Relaxed structures from a DFT study of interstitial H in amorphous In-Ga oxide (In:Ga = 1:2)

They can include metastable forms and reference structures, such as a clean host or a free molecule. Learned potentials proposed many of the starting structures, and made any amorphous part.

A periodic cell (Ga48HIn24O108, charge +1), relaxed in HSE06:
181
Lattice="12.9683 0 0 0 12.9683 0 0 0 12.9683" pbc="T T T"
O 6.505 12.522 0.019
O 8.212 2.022 0.057
O 10.969 10.165 0.136
O 6.873 4.76 0.188
In 8.633 5.935 0.279
O 3.506 11.209 0.546
In 10.654 3.257 0.575
O 10.274 7.183 0.588
Ga 4.778 12.51 0.642
Ga 4.402 2.481 0.747
In 3.748 5.846 0.735
O 12.173 4.955 0.834
Ga 1.324 11.685 0.757
O 9.256 12.073 0.837
Ga 7.964 0.396 0.937
O 5.309 8.906 0.981
Ga 0.889 4.204 1.146
O 1.084 9.881 1.057
O 12.46 12.248 1.103
Ga 12.632 1.127 1.163
Ga 7.331 3.469 1.367
Ga 7.226 9.061 1.374
O 1.681 0.354 1.455
O 6.014 2.135 1.616
O 9.131 4.186 1.644
Ga 11.716 6.611 1.59
Ga 11.098 11.152 1.714
O 10.909 1.628 1.812
O 7.578 7.114 1.856
O 3.023 7.515 1.89
O 0.471 2.666 2.061
O 3.286 2.498 2.204
O 1.986 5.106 2.29
O 4.756 5.305 2.447
Ga 4.373 8.548 2.544
O 8.743 9.309 2.526
O 6.557 10.722 2.518
O 4.534 12.918 2.454
O 0.085 7.337 2.58
O 7.935 0.491 2.818
Ga 2.837 0.807 2.757
Ga 0.501 9.304 2.796
O 11.701 9.755 2.935
O 7.065 4.164 3.112
O 10.486 6.273 3.057
Ga 1.795 6.804 3.184
Ga 8.99 7.615 3.185
In 8.396 11.317 3.243
Ga 6.316 5.944 3.305
O 10.408 11.888 3.315
Ga 5.176 11.448 3.466
In 6.113 1.4 3.64
In 3.459 4.101 3.577
O 1.242 10.964 3.578
In 10.246 1.012 3.653
In 9.03 4.542 3.714
O 5.547 7.74 3.711
O 4.05 10.028 3.725
Ga 0.228 2.611 3.9
O 1.693 8.479 4.04
O 12.432 0.987 4.168
O 8.062 6.384 4.329
O 2.453 0.474 4.519
O 9.886 2.902 4.471
O 12.344 4.085 4.562
O 4.382 2.521 4.703
Ga 11.269 6.548 4.736
O 2.516 5.702 4.754
Ga 2.342 10.03 4.823
O 5.711 12.576 4.782
O 1.789 3.098 4.925
O 10.053 8.001 4.947
In 10.93 10.043 4.871
In 0.595 12.423 4.915
O 5.575 5.264 5.023
O 8.924 10.605 5.157
O 7.081 2.23 5.264
O 12.964 6.506 5.334
Ga 0.843 4.779 5.521
In 5.315 8.704 5.515
O 9.591 0.464 5.621
H 5.676 5.957 5.704
Ga 2.967 1.716 5.835
O 10.203 5.501 5.867
In 5.64 3.461 6.074
Ga 8.786 6.841 6.122
O 3.364 9.146 6.125
O 12.464 9.205 6.09
In 10.887 3.508 6.214
O 1.54 11.111 6.263
O 11.88 11.754 6.27
Ga 8.268 1.471 6.401
Ga 3.443 6.112 6.373
O 7.46 8.23 6.397
Ga 7.902 10.014 6.498
O 6.098 10.388 6.474
Ga 0.434 7.722 6.693
O 4.963 7.067 6.77
Ga 10.911 0.245 6.866
In 5.43 12.308 6.881
O 11.885 1.818 6.97
O 3.86 4.424 7.047
O 4.395 1.158 7.131
O 0.238 4.135 7.188
O 1.91 6.628 7.198
O 1.72 1.186 7.263
O 9.131 2.827 7.291
O 7.721 5.773 7.25
Ga 0.014 10.556 7.399
O 7.331 0.259 7.481
Ga 2.928 9.738 7.791
O 3.627 11.455 7.932
Ga 0.415 2.355 8.033
O 6.122 3.28 8.048
O 9.609 7.723 8.055
O 1.203 9.082 8.12
O 8.753 10.523 8.05
O 12.471 6.894 8.172
In 6.596 7.267 8.152
In 8.039 4.139 8.437
Ga 2.329 12.722 8.373
O 10.004 0.011 8.474
Ga 4.611 4.551 8.739
In 1.126 5.373 8.711
Ga 8.234 12.193 8.743
Ga 10.755 6.539 8.832
Ga 9.972 9.374 8.826
O 11.756 9.746 8.761
O 0.755 11.776 8.875
O 10.043 4.877 8.986
In 5.086 1.579 9.12
O 4.003 8.937 9.133
O 6.174 11.689 9.17
O 1.332 3.368 9.445
O 5.763 5.848 9.366
Ga 12.96 8.374 9.533
O 12.488 1.508 9.597
O 3.092 5.441 9.595
O 6.755 8.768 9.623
Ga 5.398 10.069 9.598
O 3.273 0.493 9.823
Ga 10.861 0.702 9.958
O 4.51 3.278 10.073
O 1.162 7.031 10.295
In 3.331 7.343 10.429
O 9.754 2.114 10.531
O 7.619 3.846 10.458
Ga 10.336 3.94 10.527
O 11.456 7.205 10.469
O 6.543 1.096 10.555
Ga 0.061 11.474 10.601
O 8.327 12.104 10.631
O 12.189 4.216 10.673
O 9.531 9.293 10.656
O 11.321 12.152 10.905
Ga 0.144 2.58 10.98
O 0.17 9.629 11.033
In 2.837 3.834 11.102
Ga 6.5 12.232 11.09
Ga 7.927 2.202 11.189
Ga 7.81 8.557 11.153
In 6.23 5.337 11.323
O 5.268 10.663 11.358
Ga 2.59 0.565 11.537
O 7.835 6.787 11.469
In 12.849 5.876 11.707
O 1.762 2.164 11.788
O 1.375 12.134 11.825
O 4.553 6.535 11.914
O 2.88 8.781 11.947
In 9.572 11.166 11.979
O 9.88 4.562 12.133
In 10.984 8.432 12.097
O 1.602 4.913 12.51
Ga 1.128 8.892 12.488
O 12.185 2.119 12.562
O 4.051 0.946 12.663
O 7.819 9.58 12.656
Ga 4.263 9.774 12.667
O 4.152 3.972 12.768
O 12.852 7.581 12.866

A periodic cell (Ga48HIn24O108, charge +1), relaxed in r2SCAN:
181
Lattice="12.9683 0 0 0 12.9683 0 0 0 12.9683" pbc="T T T"
O 11.013 10.165 0.123
O 6.55 12.534 0.06
O 6.874 4.781 0.211
In 8.642 5.951 0.245
In 10.412 3.077 0.508
O 10.311 7.176 0.52
O 3.549 11.184 0.639
Ga 4.44 2.485 0.714
In 3.71 5.846 0.709
Ga 4.818 12.492 0.686
O 12.169 4.931 0.783
Ga 1.302 11.666 0.823
O 9.279 12.003 0.911
Ga 8.031 0.4 0.951
O 5.327 8.889 0.99
Ga 0.873 4.189 1.109
O 1.085 9.853 1.072
Ga 12.601 1.125 1.161
O 12.454 12.241 1.165
Ga 7.259 9.08 1.335
O 1.722 0.349 1.44
Ga 11.718 6.571 1.544
O 6.073 2.171 1.604
Ga 7.165 3.672 1.58
O 9.018 4.158 1.704
O 7.664 7.21 1.743
Ga 11.051 11.142 1.726
O 10.886 1.593 1.843
O 3.015 7.537 1.917
O 0.486 2.638 2.032
O 3.319 2.507 2.171
O 2.032 5.103 2.195
O 4.832 5.271 2.347
Ga 4.38 8.559 2.55
O 8.76 9.375 2.524
O 6.513 10.714 2.521
O 4.572 12.942 2.499
O 0.065 7.303 2.589
O 7.962 0.504 2.835
Ga 2.852 0.83 2.759
Ga 0.457 9.266 2.789
O 11.658 9.704 2.909
O 10.444 6.282 3.01
Ga 8.945 7.638 3.133
Ga 1.782 6.775 3.169
In 8.357 11.336 3.273
O 6.99 4.173 3.368
O 10.419 11.858 3.387
O 1.196 10.964 3.526
Ga 5.16 11.438 3.507
In 3.52 4.101 3.563
Ga 6.142 5.899 3.572
In 10.226 1 3.694
In 6.119 1.373 3.659
O 5.507 7.726 3.744
In 9.039 4.581 3.777
O 4.042 10.007 3.842
Ga 0.23 2.595 3.869
O 1.656 8.46 4.089
O 12.414 0.987 4.176
O 7.964 6.441 4.315
O 2.471 0.43 4.515
O 9.853 2.888 4.502
O 12.333 4.068 4.523
O 4.394 2.423 4.678
O 2.417 5.663 4.675
Ga 11.251 6.584 4.671
Ga 2.293 10.05 4.773
In 10.89 10.069 4.849
O 5.803 12.52 4.814
O 1.799 3.059 4.887
O 10.02 8.014 4.918
In 0.592 12.43 4.911
O 5.053 5.208 4.998
O 8.871 10.628 5.195
O 7.075 2.203 5.3
O 12.918 6.487 5.312
Ga 0.844 4.765 5.454
In 5.386 8.639 5.574
O 9.598 0.452 5.669
Ga 2.971 1.709 5.827
O 10.155 5.493 5.763
In 5.629 3.487 6.028
Ga 8.777 6.872 6.098
O 12.449 9.214 6.066
In 10.89 3.523 6.217
Ga 3.658 5.928 6.192
O 3.285 9.071 6.238
O 1.573 11.07 6.226
O 11.912 11.778 6.293
Ga 8.285 1.492 6.435
H 2.916 8.169 6.441
O 7.458 8.253 6.406
Ga 7.863 10.049 6.545
Ga 0.443 7.715 6.611
O 6.032 10.359 6.576
Ga 10.939 0.27 6.895
O 4.878 7.146 6.92
In 5.455 12.335 6.909
O 11.903 1.853 6.998
O 2.072 6.751 7.023
O 3.746 4.298 7.102
O 1.704 1.196 7.246
O 4.38 1.155 7.152
O 0.289 4.174 7.154
O 7.713 5.76 7.18
O 9.147 2.844 7.322
Ga 12.964 10.549 7.393
O 7.352 0.282 7.528
Ga 2.866 9.876 7.92
O 3.614 11.534 7.92
Ga 0.443 2.4 8.044
O 6.124 3.271 8.012
O 9.644 7.714 7.993
O 12.536 6.893 8.115
O 1.198 9.098 8.114
O 8.742 10.526 8.086
In 6.592 7.236 8.151
In 8.017 4.169 8.445
Ga 2.327 12.804 8.409
O 10.046 12.959 8.499
In 1.276 5.432 8.59
Ga 4.631 4.529 8.718
Ga 10.808 6.534 8.773
Ga 9.978 9.36 8.808
O 11.76 9.748 8.754
Ga 8.269 12.214 8.775
O 0.802 11.751 8.881
O 10.055 4.894 8.952
In 5.111 1.578 9.128
O 3.968 9.031 9.185
O 6.179 11.713 9.189
O 5.86 5.755 9.348
O 1.365 3.41 9.431
Ga 0.013 8.364 9.512
O 12.567 1.467 9.602
O 3.162 5.472 9.573
O 6.75 8.76 9.618
Ga 5.429 10.084 9.617
O 3.26 0.536 9.869
Ga 10.917 0.696 9.975
O 4.56 3.29 10.095
O 1.2 7.035 10.252
O 11.495 7.196 10.416
In 3.351 7.375 10.428
O 9.799 2.121 10.464
O 7.645 3.811 10.473
Ga 10.333 3.955 10.504
O 6.542 1.098 10.588
O 9.544 9.266 10.635
Ga 0.084 11.468 10.617
O 12.182 4.178 10.658
O 8.346 12.133 10.661
O 11.344 12.139 10.925
Ga 0.126 2.56 11.011
O 0.173 9.613 11.03
In 2.836 3.818 11.068
Ga 7.821 8.526 11.14
Ga 6.51 12.241 11.127
Ga 7.985 2.153 11.161
In 6.184 5.252 11.337
O 7.822 6.753 11.419
O 5.281 10.688 11.385
Ga 2.582 0.558 11.599
In 12.864 5.849 11.667
O 1.747 2.167 11.833
O 4.569 6.556 11.907
O 1.39 12.1 11.866
O 2.898 8.801 11.959
In 9.566 11.136 11.996
O 9.861 4.543 12.129
In 11.046 8.442 12.054
O 12.108 2.05 12.541
O 1.631 4.913 12.474
Ga 1.148 8.887 12.49
O 7.823 9.622 12.607
O 4.086 0.92 12.679
O 4.209 3.972 12.714
Ga 4.284 9.779 12.69
O 12.897 7.555 12.849
O 8.444 1.904 12.936

A periodic cell (Ga48HIn24O108, charge +1), relaxed in HSE06:
181
Lattice="12.9683 0 0 0 12.9683 0 0 0 12.9683" pbc="T T T"
O 6.536 12.538 0.042
O 11.014 10.168 0.108
O 6.86 4.805 0.211
In 8.654 5.941 0.257
In 10.33 3.018 0.488
O 10.325 7.165 0.507
O 3.566 11.184 0.617
Ga 4.417 2.481 0.737
In 3.746 5.832 0.731
Ga 4.811 12.499 0.676
O 12.189 4.967 0.771
Ga 1.267 11.686 0.808
Ga 8.019 0.372 0.943
O 9.287 12.004 0.877
O 5.347 8.898 1.004
Ga 0.868 4.207 1.111
O 1.084 9.874 1.057
Ga 12.58 1.15 1.153
O 12.435 12.265 1.158
Ga 7.284 9.071 1.327
O 1.713 0.342 1.457
Ga 11.723 6.576 1.546
O 6.054 2.199 1.631
Ga 7.104 3.723 1.608
O 8.98 4.147 1.697
O 7.696 7.214 1.734
Ga 11.039 11.154 1.711
O 10.871 1.6 1.847
O 3.056 7.516 1.931
O 0.469 2.651 2.028
O 3.311 2.492 2.2
O 2.04 5.103 2.195
O 4.841 5.24 2.374
O 8.762 9.37 2.537
O 4.571 12.933 2.494
O 0.083 7.318 2.563
Ga 4.403 8.557 2.559
O 6.525 10.706 2.554
O 7.935 0.472 2.822
Ga 2.851 0.812 2.766
Ga 0.465 9.273 2.774
O 11.671 9.733 2.91
O 10.448 6.28 3.011
Ga 8.944 7.633 3.142
Ga 1.792 6.777 3.161
In 8.359 11.321 3.29
O 6.996 4.191 3.396
O 10.399 11.863 3.368
O 1.204 10.959 3.519
Ga 5.162 11.437 3.508
In 3.504 4.089 3.576
Ga 6.126 5.886 3.625
In 10.232 0.992 3.691
In 6.114 1.36 3.664
In 9.038 4.585 3.756
O 5.506 7.714 3.768
O 4.046 10.003 3.837
Ga 0.229 2.591 3.866
O 1.661 8.463 4.071
O 12.414 0.985 4.178
O 7.969 6.441 4.322
O 2.451 0.429 4.519
O 9.836 2.886 4.465
O 12.328 4.049 4.549
O 4.378 2.416 4.697
O 2.413 5.657 4.677
Ga 11.24 6.561 4.681
Ga 2.296 10.045 4.766
In 10.898 10.043 4.84
O 5.758 12.532 4.82
O 1.794 3.056 4.874
O 10.024 7.998 4.92
In 0.583 12.412 4.884
O 5.043 5.183 5.026
O 8.9 10.616 5.2
O 7.05 2.187 5.307
O 12.91 6.483 5.308
Ga 0.844 4.761 5.455
In 5.394 8.643 5.581
O 9.615 0.478 5.666
Ga 2.956 1.699 5.827
O 10.145 5.471 5.755
In 5.601 3.455 6.051
Ga 8.778 6.863 6.105
O 12.448 9.213 6.064
In 10.857 3.493 6.18
Ga 3.655 5.925 6.2
O 3.291 9.071 6.237
O 1.565 11.067 6.202
O 11.925 11.79 6.288
Ga 8.274 1.48 6.43
H 2.92 8.174 6.438
O 7.464 8.248 6.417
Ga 7.882 10.038 6.544
O 6.057 10.366 6.532
Ga 0.434 7.709 6.611
Ga 10.957 0.281 6.89
O 4.884 7.151 6.91
In 5.459 12.324 6.917
O 11.901 1.88 7.004
O 2.076 6.768 7.015
O 3.747 4.313 7.127
O 4.387 1.139 7.171
O 0.354 4.186 7.162
O 7.731 5.771 7.214
O 1.721 1.223 7.27
O 9.126 2.848 7.302
Ga 0.008 10.553 7.38
O 7.366 0.248 7.509
Ga 2.878 9.863 7.926
O 3.604 11.527 7.904
O 6.118 3.278 8.021
O 9.679 7.713 7.986
Ga 0.451 2.428 8.051
O 12.549 6.89 8.12
In 6.583 7.226 8.146
O 1.204 9.108 8.109
O 8.759 10.516 8.082
In 8.02 4.161 8.444
Ga 2.334 12.805 8.405
O 10.053 0.003 8.488
In 1.302 5.449 8.589
Ga 4.628 4.531 8.741
O 11.773 9.75 8.744
Ga 10.822 6.532 8.784
Ga 9.997 9.354 8.803
Ga 8.286 12.202 8.763
O 0.804 11.767 8.871
O 10.043 4.907 8.978
In 5.088 1.582 9.137
O 3.974 9.021 9.196
O 6.18 11.683 9.179
O 5.85 5.766 9.358
O 1.341 3.444 9.459
Ga 0.024 8.374 9.51
O 12.553 1.503 9.601
O 3.165 5.483 9.592
O 6.76 8.735 9.618
Ga 5.443 10.06 9.628
O 3.261 0.52 9.874
Ga 10.915 0.715 9.962
O 4.522 3.277 10.091
O 1.211 7.046 10.248
O 11.51 7.216 10.413
O 9.788 2.13 10.453
O 7.619 3.808 10.461
Ga 10.333 3.962 10.517
In 3.352 7.371 10.452
O 6.544 1.08 10.555
O 9.559 9.265 10.63
Ga 0.089 11.48 10.599
O 8.347 12.112 10.645
O 12.167 4.204 10.691
O 11.348 12.153 10.903
Ga 0.111 2.585 11.017
O 0.202 9.634 11.01
Ga 7.969 2.152 11.142
In 2.825 3.824 11.082
Ga 7.842 8.53 11.135
Ga 6.516 12.229 11.108
In 6.222 5.304 11.334
O 7.846 6.762 11.437
O 5.307 10.666 11.385
Ga 2.574 0.568 11.596
In 12.885 5.868 11.673
O 1.731 2.168 11.821
O 4.571 6.544 11.921
O 1.378 12.118 11.863
O 2.914 8.798 11.972
In 9.588 11.145 11.973
O 9.821 4.506 12.143
In 11.048 8.439 12.058
O 12.079 2.061 12.539
O 1.623 4.909 12.471
Ga 1.157 8.912 12.474
O 7.84 9.614 12.603
O 4.068 0.929 12.69
O 4.173 3.961 12.741
Ga 4.302 9.776 12.696
O 12.906 7.585 12.823
O 8.433 1.86 12.906

A periodic cell (Ga48HIn24O108, charge +1), relaxed in r2SCAN:
181
Lattice="12.9683 0 0 0 12.9683 0 0 0 12.9683" pbc="T T T"
O 11.034 10.174 0.109
O 6.565 12.547 0.071
O 6.813 4.876 0.267
In 8.647 5.98 0.261
In 10.426 3.114 0.517
O 10.32 7.197 0.54
O 3.545 11.189 0.631
Ga 4.432 2.461 0.703
Ga 4.821 12.487 0.662
O 12.141 4.928 0.812
In 3.9 5.859 0.768
Ga 1.263 11.676 0.793
O 9.305 12.012 0.908
Ga 8.058 0.403 0.959
O 5.359 8.886 0.984
Ga 0.861 4.184 1.105
O 1.075 9.865 1.053
Ga 12.615 1.155 1.198
O 12.433 12.266 1.159
Ga 7.29 9.137 1.347
O 1.698 0.353 1.417
O 6.068 2.216 1.603
Ga 7.149 3.726 1.605
Ga 11.735 6.588 1.556
O 9.015 4.197 1.687
O 7.7 7.268 1.74
Ga 11.044 11.151 1.727
O 10.882 1.618 1.849
O 3.094 7.507 1.873
O 3.28 2.476 2.13
O 0.483 2.667 2.1
O 2.042 5.11 2.16
O 4.843 5.236 2.509
O 8.81 9.417 2.529
O 6.565 10.746 2.481
O 4.575 12.958 2.473
O 0.105 7.31 2.553
Ga 4.415 8.559 2.557
Ga 2.835 0.803 2.741
O 7.974 0.523 2.836
Ga 0.474 9.279 2.781
O 11.672 9.721 2.901
O 10.474 6.298 3.036
Ga 1.835 6.789 3.142
Ga 8.982 7.673 3.12
In 8.379 11.364 3.31
O 7.046 4.196 3.395
O 10.438 11.888 3.399
In 3.414 4.048 3.526
Ga 5.179 11.435 3.454
In 6.119 1.372 3.632
O 1.194 10.981 3.559
In 10.243 1.04 3.709
Ga 6.171 5.889 3.705
O 4.045 10.036 3.716
In 9.086 4.611 3.774
O 5.514 7.722 3.792
Ga 0.217 2.681 3.943
O 1.719 8.489 3.981
O 12.417 1.049 4.21
O 8.029 6.479 4.331
O 2.433 0.462 4.499
O 9.929 2.946 4.527
O 4.354 2.429 4.615
O 12.393 4.179 4.606
O 2.591 5.704 4.638
Ga 11.302 6.589 4.693
Ga 2.31 10.056 4.789
O 5.802 12.509 4.782
O 10.072 8.054 4.92
In 10.93 10.098 4.853
In 0.559 12.448 4.914
O 1.8 3.124 4.982
O 8.881 10.609 5.207
O 7.052 2.183 5.292
O 5.405 5.305 5.332
O 0.025 6.571 5.263
O 9.552 0.463 5.649
Ga 0.915 4.887 5.619
In 5.246 8.664 5.604
Ga 2.919 1.706 5.83
O 10.198 5.571 5.853
O 12.499 9.202 6.047
In 5.527 3.328 6.08
Ga 8.865 6.995 6.087
O 3.295 9.175 6.102
Ga 3.693 5.944 6.247
In 10.941 3.562 6.28
O 1.523 11.144 6.266
O 11.846 11.736 6.269
Ga 8.263 1.503 6.447
H 6.88 5.579 6.381
O 7.434 8.233 6.452
Ga 7.842 10.043 6.535
Ga 0.516 7.713 6.645
O 6.032 10.358 6.586
Ga 10.885 0.228 6.877
In 5.423 12.323 6.873
O 11.854 1.789 7.015
O 7.62 5.729 7.029
O 1.904 6.334 6.972
O 4.386 1.186 7.093
O 3.78 4.261 7.11
O 4.775 7.225 7.072
O 0.119 4.109 7.226
O 1.685 1.157 7.257
O 9.111 2.886 7.311
Ga 0.008 10.529 7.367
O 7.324 0.269 7.515
Ga 2.937 9.742 7.79
O 3.628 11.468 7.931
O 6.123 3.179 8.05
O 9.578 7.682 7.981
Ga 0.398 2.337 8.056
O 12.495 6.876 8.107
O 1.236 8.982 8.069
O 8.717 10.507 8.089
In 6.522 7.33 8.198
Ga 2.295 12.701 8.367
In 7.942 4.136 8.482
O 10.002 12.945 8.491
Ga 4.631 4.5 8.742
In 1.187 5.342 8.696
O 11.757 9.696 8.72
Ga 10.781 6.519 8.76
Ga 9.966 9.351 8.794
Ga 8.226 12.197 8.775
O 0.758 11.702 8.873
O 9.921 4.931 8.97
In 5.071 1.526 9.147
O 3.954 9.009 9.201
O 6.167 11.729 9.211
O 6.037 5.639 9.259
O 1.383 3.353 9.444
Ga -0.001 8.32 9.494
O 12.556 1.445 9.623
O 3.194 5.464 9.581
Ga 5.36 10.126 9.632
O 6.708 8.797 9.667
O 3.245 0.475 9.825
Ga 10.899 0.68 9.95
O 4.563 3.265 10.123
O 1.168 6.979 10.253
O 11.455 7.176 10.411
In 3.308 7.363 10.447
O 9.787 2.105 10.46
O 7.675 3.795 10.535
Ga 10.277 3.95 10.492
O 6.529 1.089 10.602
O 12.141 4.165 10.563
O 9.542 9.264 10.62
Ga 0.067 11.437 10.608
O 8.345 12.137 10.664
O 11.331 12.124 10.906
Ga 0.132 2.569 11.012
O 0.167 9.578 11.008
In 2.841 3.805 11.099
Ga 6.516 12.235 11.147
Ga 7.982 2.109 11.177
Ga 7.819 8.554 11.155
In 6.237 5.268 11.322
O 7.838 6.774 11.417
O 5.259 10.706 11.406
Ga 2.582 0.522 11.562
In 12.763 5.804 11.687
O 1.758 2.12 11.809
O 1.38 12.072 11.843
O 4.608 6.538 11.876
In 11.043 8.445 12.048
O 2.894 8.78 11.976
In 9.58 11.146 11.991
O 9.897 4.59 12.126
O 1.509 4.807 12.409
Ga 1.136 8.87 12.489
O 4.094 0.911 12.642
O 12.148 2.118 12.58
O 7.844 9.661 12.606
Ga 4.277 9.768 12.711
O 4.184 3.984 12.76
O 12.886 7.537 12.83
O 8.459 1.91 12.946

A periodic cell (Ga48HIn24O108, charge +1), relaxed in HSE06:
181
Lattice="12.9683 0 0 0 12.9683 0 0 0 12.9683" pbc="T T T"
O 11.031 10.175 0.098
O 6.551 12.552 0.05
O 6.781 4.912 0.281
In 8.652 5.976 0.282
In 10.361 3.072 0.505
O 10.333 7.184 0.527
O 3.564 11.189 0.604
Ga 4.813 12.495 0.648
Ga 4.409 2.461 0.726
O 12.146 4.955 0.8
In 3.978 5.853 0.784
Ga 1.227 11.694 0.776
O 9.311 12.013 0.877
Ga 8.045 0.378 0.951
O 5.375 8.89 0.994
O 1.073 9.884 1.038
Ga 0.847 4.2 1.109
O 12.412 12.289 1.148
Ga 12.592 1.176 1.191
Ga 7.312 9.135 1.344
O 1.688 0.343 1.433
O 6.048 2.245 1.629
Ga 7.099 3.77 1.631
Ga 11.737 6.591 1.56
O 8.98 4.191 1.684
O 7.727 7.274 1.743
Ga 11.033 11.161 1.715
O 10.867 1.63 1.856
O 3.138 7.474 1.884
O 0.467 2.674 2.093
O 3.274 2.458 2.16
O 2.028 5.102 2.18
O 4.846 5.212 2.546
O 0.117 7.325 2.531
O 8.817 9.414 2.54
O 6.581 10.735 2.503
O 4.575 12.949 2.462
Ga 4.435 8.555 2.565
Ga 2.833 0.78 2.746
O 7.944 0.495 2.822
Ga 0.483 9.285 2.767
O 11.689 9.754 2.907
O 10.478 6.297 3.04
Ga 1.844 6.787 3.132
Ga 8.985 7.673 3.137
In 8.384 11.354 3.322
O 7.053 4.218 3.419
Ga 5.184 11.433 3.447
O 10.42 11.899 3.38
In 3.389 4.037 3.533
In 6.112 1.363 3.638
O 1.206 10.976 3.555
In 10.251 1.038 3.71
O 4.054 10.033 3.705
In 9.087 4.614 3.759
Ga 6.165 5.884 3.753
O 5.517 7.715 3.813
Ga 0.217 2.675 3.937
O 1.73 8.489 3.96
O 12.419 1.044 4.212
O 8.041 6.48 4.343
O 2.422 0.464 4.503
O 9.92 2.95 4.504
O 4.344 2.441 4.641
O 12.387 4.162 4.617
O 2.592 5.694 4.651
Ga 11.297 6.574 4.703
Ga 2.313 10.05 4.783
In 10.94 10.085 4.849
O 5.759 12.521 4.78
O 10.08 8.043 4.923
In 0.558 12.434 4.892
O 1.792 3.119 4.972
O 8.906 10.599 5.207
O 7.03 2.169 5.298
O 0.021 6.563 5.265
O 5.426 5.304 5.378
O 9.563 0.482 5.644
Ga 0.91 4.88 5.615
In 5.248 8.673 5.606
Ga 2.915 1.703 5.832
O 10.198 5.557 5.855
O 12.497 9.198 6.046
In 5.521 3.325 6.095
Ga 8.873 6.987 6.097
O 3.311 9.198 6.099
O 1.513 11.142 6.245
In 10.93 3.544 6.252
Ga 3.692 5.944 6.259
O 11.85 11.74 6.256
Ga 8.255 1.496 6.442
H 6.89 5.565 6.403
O 7.448 8.226 6.47
Ga 7.863 10.03 6.532
O 6.06 10.365 6.535
Ga 0.505 7.706 6.651
Ga 10.896 0.233 6.868
In 5.426 12.313 6.872
O 11.853 1.803 7.014
O 1.908 6.353 6.975
O 4.388 1.165 7.112
O 3.785 4.274 7.13
O 7.624 5.726 7.05
O 4.776 7.24 7.061
O 0.145 4.118 7.224
O 1.7 1.183 7.277
O 9.099 2.89 7.293
Ga 0.016 10.53 7.354
O 7.333 0.242 7.499
Ga 2.943 9.738 7.792
O 3.622 11.467 7.913
O 9.609 7.678 7.978
Ga 0.398 2.359 8.06
O 6.119 3.185 8.057
O 12.502 6.872 8.117
O 1.239 8.99 8.059
O 8.736 10.497 8.083
In 6.512 7.316 8.186
Ga 2.304 12.707 8.363
In 7.947 4.12 8.482
O 10.005 12.953 8.478
In 1.209 5.356 8.688
O 11.768 9.696 8.712
Ga 4.629 4.5 8.763
Ga 10.792 6.514 8.775
Ga 9.983 9.342 8.791
Ga 8.236 12.183 8.762
O 0.762 11.716 8.859
O 9.904 4.943 8.999
In 5.053 1.531 9.149
O 3.958 9.002 9.206
O 6.179 11.69 9.199
O 6.022 5.651 9.268
O 1.355 3.39 9.461
Ga 0.009 8.329 9.492
O 12.536 1.483 9.621
O 3.196 5.47 9.601
Ga 5.379 10.095 9.64
O 6.717 8.762 9.666
O 3.25 0.46 9.831
Ga 10.893 0.695 9.936
O 4.522 3.248 10.115
O 1.18 6.988 10.246
O 9.769 2.113 10.447
O 11.469 7.191 10.413
O 7.636 3.787 10.524
Ga 10.272 3.955 10.508
In 3.314 7.359 10.464
O 6.531 1.068 10.567
O 12.119 4.189 10.6
O 9.556 9.26 10.616
Ga 0.07 11.447 10.588
O 8.348 12.116 10.649
O 11.335 12.136 10.883
Ga 0.113 2.593 11.02
O 0.194 9.596 10.989
In 2.828 3.808 11.11
Ga 6.523 12.219 11.126
Ga 7.965 2.106 11.164
Ga 7.839 8.555 11.151
In 6.281 5.315 11.318
O 7.865 6.782 11.44
O 5.286 10.681 11.402
Ga 2.575 0.531 11.557
In 12.787 5.825 11.688
O 1.74 2.119 11.788
O 1.368 12.088 11.837
O 4.622 6.53 11.88
O 2.909 8.772 11.986
In 9.598 11.152 11.972
O 9.834 4.548 12.141
In 11.046 8.442 12.055
O 1.486 4.786 12.404
Ga 1.146 8.892 12.474
O 12.116 2.125 12.578
O 7.86 9.651 12.605
O 4.076 0.924 12.652
Ga 4.296 9.763 12.713
O 4.141 3.979 12.789
O 12.896 7.562 12.807
O 8.447 1.875 12.924
